Relaxed point defects in NiPd11Zn4 (P-42m)

Each is one defect in a periodic cell, named by the atoms that it adds and removes. Nearby atoms may have rearranged, and its site needn't be the most stable one. Unless it was free, the lattice is the bulk crystal's, which may come from another functional.

One Zn vacancy (Ni4Pd44Zn15, net moment 0.2 μB), relaxed in r2SCAN:
63
Lattice="0 5.4736 -7.6421 0 0 -15.2842 -10.9473 0 0" pbc="T T T"
Pd -9.65 4.148 -21.068
Pd -4.164 4.158 -21.057
Pd -2.742 2.738 -19.102
Zn -6.876 1.396 -17.178
Zn -1.383 1.398 -17.182
Zn -9.556 4.086 -17.194
Zn -4.09 4.094 -17.195
Pd -6.826 4.162 -17.18
Pd -1.297 4.169 -17.172
Ni -10.93 0.016 -15.253
Pd -8.219 0.013 -15.251
Pd -8.227 2.725 -15.256
Pd -2.731 2.745 -15.292
Pd -10.934 2.758 -15.262
Pd -5.482 2.784 -15.295
Ni -10.946 5.464 -15.28
Pd -8.21 5.468 -15.281
Ni -5.478 5.472 -15.288
Pd -2.737 5.472 -15.287
Pd -6.76 1.324 -13.422
Pd -1.313 1.327 -13.416
Zn -4.077 1.398 -13.387
Zn -6.869 4.081 -13.376
Zn -1.382 4.081 -13.373
Pd -9.629 4.168 -13.401
Pd -4.149 4.162 -13.396
Pd -10.934 0.01 -11.506
Pd -8.226 0.013 -11.52
Pd -5.483 0 -11.466
Pd -2.732 0 -11.471
Pd -10.929 2.721 -11.484
Pd -8.217 2.723 -11.493
Pd -5.477 2.74 -11.455
Pd -2.725 2.74 -11.452
Pd -8.214 5.469 -11.454
Pd 0.001 5.467 -11.453
Pd -2.736 5.473 -11.439
Zn -6.873 1.384 -9.556
Zn -1.378 1.382 -9.555
Pd -9.619 1.3 -9.541
Pd -4.154 1.311 -9.525
Zn -9.548 4.072 -9.541
Zn -4.089 4.082 -9.538
Pd -6.804 4.155 -9.51
Pd -1.282 4.152 -9.504
Pd -10.946 2.682 -7.643
Pd -8.212 2.732 -7.638
Pd -5.477 2.711 -7.642
Pd -2.736 2.734 -7.643
Ni -5.484 5.471 -7.649
Pd -6.792 1.306 -5.758
Pd -1.33 1.305 -5.752
Zn -9.563 1.38 -5.735
Zn -4.087 1.382 -5.736
Zn -6.868 4.088 -5.744
Zn -1.387 4.086 -5.746
Pd -5.476 0 -3.81
Pd -8.222 2.738 -3.834
Pd -5.48 2.738 -3.824
Pd -0.003 2.735 -3.823
Pd -9.639 1.318 -1.86
Pd -4.172 1.325 -1.869
Pd -2.732 0.001 -0.011
